Relaxed surfaces of InCuTe2 (P212121)

Miller indices refer to the conventional cell with roughly a = 7.5 Å, b = 7.2 Å, c = 8.8 Å. A slab's termination, or an adsorbate's site, needn't be the most stable one. Unless it was free, the lattice is the bulk crystal's, which may come from another functional.

A (100) slab (8 Cu, 8 In and 16 Te atoms), relaxed in r2SCAN+rVV10:
32
Lattice="7.1633 0 0 0 8.8383 0 0 0 27.5948" pbc="T T F"
Te 5.404 7.513 7.137
Te 5.425 3.405 7.364
In 6.328 0.939 8.352
Cu 6.38 5.537 8.414
Cu 3.268 7.665 8.432
Te 1.773 5.674 8.958
Te 1.935 0.835 9.219
In 3.349 3.304 9.239
Te 5.368 5.551 10.944
Te 5.58 1.249 11.157
Cu 0.939 0.996 11.627
In 0.938 5.647 11.668
Cu 4.386 3.393 11.911
In 4.4 7.83 12.273
Te 1.907 3.179 12.599
Te 1.714 7.921 13.126
Te 5.449 3.502 14.468
Te 5.257 7.598 14.996
In 2.763 3.411 15.322
Cu 2.777 7.812 15.683
In 6.225 1.228 15.926
Cu 6.224 5.416 15.968
Te 1.583 5.669 16.437
Te 1.796 1.131 16.651
Te 5.228 5.254 18.376
In 3.815 7.723 18.356
Te 5.39 1.255 18.637
Cu 0.784 1.118 19.181
Cu 3.896 3.246 19.163
In 0.835 5.358 19.243
Te 1.739 7.824 20.231
Te 1.76 3.094 20.458

A (010) slab (8 Cu, 8 In and 16 Te atoms), relaxed in r2SCAN+rVV10:
32
Lattice="7.4803 0 0 0 8.8383 0 0 0 26.9804" pbc="T T F"
Te 3.236 1.155 7.815
Te 3.055 5.255 7.898
Te 6.625 3.209 8.029
Te 6.775 7.295 8.081
In 0.599 0.864 8.488
Cu 0.658 5.174 8.529
Cu 4.117 3.244 9.014
In 4.039 7.575 8.978
Cu 7.286 8.007 10.575
In 7.293 3.621 10.785
Te 4.576 3.228 11.552
Te 1.014 1.185 11.671
Te 4.804 8.005 11.711
Te 0.831 5.967 11.908
Cu 3.501 1.155 12.61
In 3.607 5.623 12.55
In 0.133 1.204 14.43
Cu 0.239 5.574 14.37
Te 2.909 1.548 15.073
Te 6.417 3.585 15.269
Te 2.726 5.604 15.309
Te 6.644 7.647 15.429
In 3.928 8.04 16.195
Cu 3.935 3.588 16.406
In 7.182 3.156 18.003
Cu 7.104 7.664 17.966
Cu 3.082 0.755 18.451
In 3.141 5.284 18.493
Te 4.446 2.876 18.9
Te 4.596 7.628 18.951
Te 0.685 0.836 19.083
Te 0.505 5.574 19.165

A (201) slab (16 Cu, 16 In and 32 Te atoms), relaxed in r2SCAN+rVV10 with the first 24 atoms held:
64
Lattice="7.1633 0 0 0 19.1942 0 0 0 28.2691" pbc="T T F"
Te 5.437 4.245 11.364
Cu 6.32 6.598 11.761
Te 1.658 7.027 12.148
In 2.724 4.449 12.162
Te 5.505 11.939 12.418
Cu 4.425 14.26 12.58
Cu 0.843 11.919 12.995
Te 1.923 14.24 13.157
In 6.306 2.536 13.413
Te 5.24 19.152 13.427
Cu 2.739 0.387 13.814
Te 5.308 7.475 14.059
Te 1.856 2.74 14.21
In 4.439 10.135 14.258
In 0.857 7.905 14.761
Te 5.437 15.299 14.809
Te 1.726 10.565 14.96
Cu 6.32 17.653 15.205
In 2.724 15.504 15.606
Te 1.658 18.081 15.592
Te 5.505 3.8 15.862
Cu 4.425 6.121 16.024
Cu 0.843 3.78 16.44
Te 1.923 6.1 16.601
Te 5.516 4.677 7.258
In 4.099 6.86 7.956
Te 1.583 7.87 7.978
Te 5.216 12.519 8.033
Te 5.481 0.885 8.678
Te 1.816 15.242 8.819
Cu 6.645 14.352 8.918
Cu 4.443 3.193 9.061
In 0.275 5.633 9.217
Te 1.908 3.315 9.669
Cu 0.455 1.237 9.929
In 6.425 10.897 9.897
Te 5.268 8.28 10.09
In 3.351 13.263 10.085
Cu 2.684 8.527 10.295
Te 5.348 15.845 10.706
In 4.467 18.595 10.733
Te 1.898 10.904 10.825
In 0.931 16.171 11.339
Te 1.715 18.87 11.485
Te 5.235 11.018 16.853
In 6.252 13.669 16.997
Cu 2.69 11.306 17.336
Te 5.35 18.427 17.5
Te 1.875 13.758 17.601
In 4.51 1.898 17.704
Cu 6.745 9.416 18.135
Te 5.448 7.247 18.155
Te 1.767 2.258 18.302
In 0.928 18.7 18.311
In 2.701 7.563 19.018
Cu 4.22 16.763 19.026
In 6.879 4.99 19.1
Te 1.678 10.08 19.304
Cu 0.685 15.426 19.309
Te 5.462 14.636 19.461
Cu 3.124 3.774 20.022
Te 5.445 2.855 20.196
Te 2.092 17.228 20.281
Te 1.784 5.674 20.878

A (021) slab (16 Cu, 16 In and 32 Te atoms), relaxed in r2SCAN+rVV10 with the first 24 atoms held:
64
Lattice="7.4803 0 0 0 19.0729 0 0 0 27.7742" pbc="T T F"
Te 1.017 11.125 11.248
In 7.277 13.65 11.334
Te 4.529 13.155 11.998
Cu 0.265 6.098 12.123
Te 6.463 3.901 12.185
Cu 3.475 10.827 12.22
Te 2.723 5.636 13.028
Cu 7.216 17.783 12.994
Cu 4.005 3.439 13.091
Te 0.789 15.455 13.216
In 0.203 10.22 13.809
Te 6.692 7.614 13.903
In 3.537 14.959 13.879
Te 4.757 17.484 13.965
Te 1.017 0.244 14.568
Te 2.952 10.113 14.63
In 7.277 2.768 14.654
In 3.943 7.508 14.724
Te 4.529 2.273 15.317
Cu 0.265 14.289 15.443
Te 6.463 12.092 15.505
Cu 3.475 19.018 15.539
Te 2.723 13.827 16.348
Cu 4.005 11.63 16.41
Te 6.727 10.036 6.994
Te 3.146 12.785 7.777
In 3.98 10.052 8.041
In 0.462 12.249 8.038
Te 0.839 3.033 8.099
Te 4.484 5.288 8.474
Te 6.534 14.568 8.76
Cu 3.1 3.358 9.227
Te 3.006 16.541 9.307
In 7.113 5.159 9.362
Cu 7.139 9.838 9.51
Cu 3.968 14.232 9.724
Cu 0.571 16.37 9.68
Te 0.888 7.525 9.94
Te 6.72 18.365 10.534
In 0.342 1.841 10.623
In 3.558 6.826 10.6
Te 4.839 9.312 10.748
Te 3.096 1.856 11.299
In 3.933 18.19 11.307
Cu 7.158 6.945 16.357
Te 0.761 4.6 16.484
Cu 3.18 8.926 17.039
In 3.537 4.127 17.203
Te 6.815 15.865 17.202
In 0.2 18.571 17.22
Te 4.716 6.69 17.303
In 7.219 10.782 17.94
In 4.073 15.866 17.907
Te 0.94 8.328 18.04
Te 2.985 18.397 17.972
Cu 0.619 2.919 18.401
Cu 4.208 1.36 18.842
Te 4.542 10.226 18.778
Te 6.653 1.07 19.212
In 3.276 12.612 19.212
Cu 6.745 14.414 19.302
Te 2.819 3.207 19.697
Te 0.634 12.471 19.998
Te 4.499 14.748 20.456
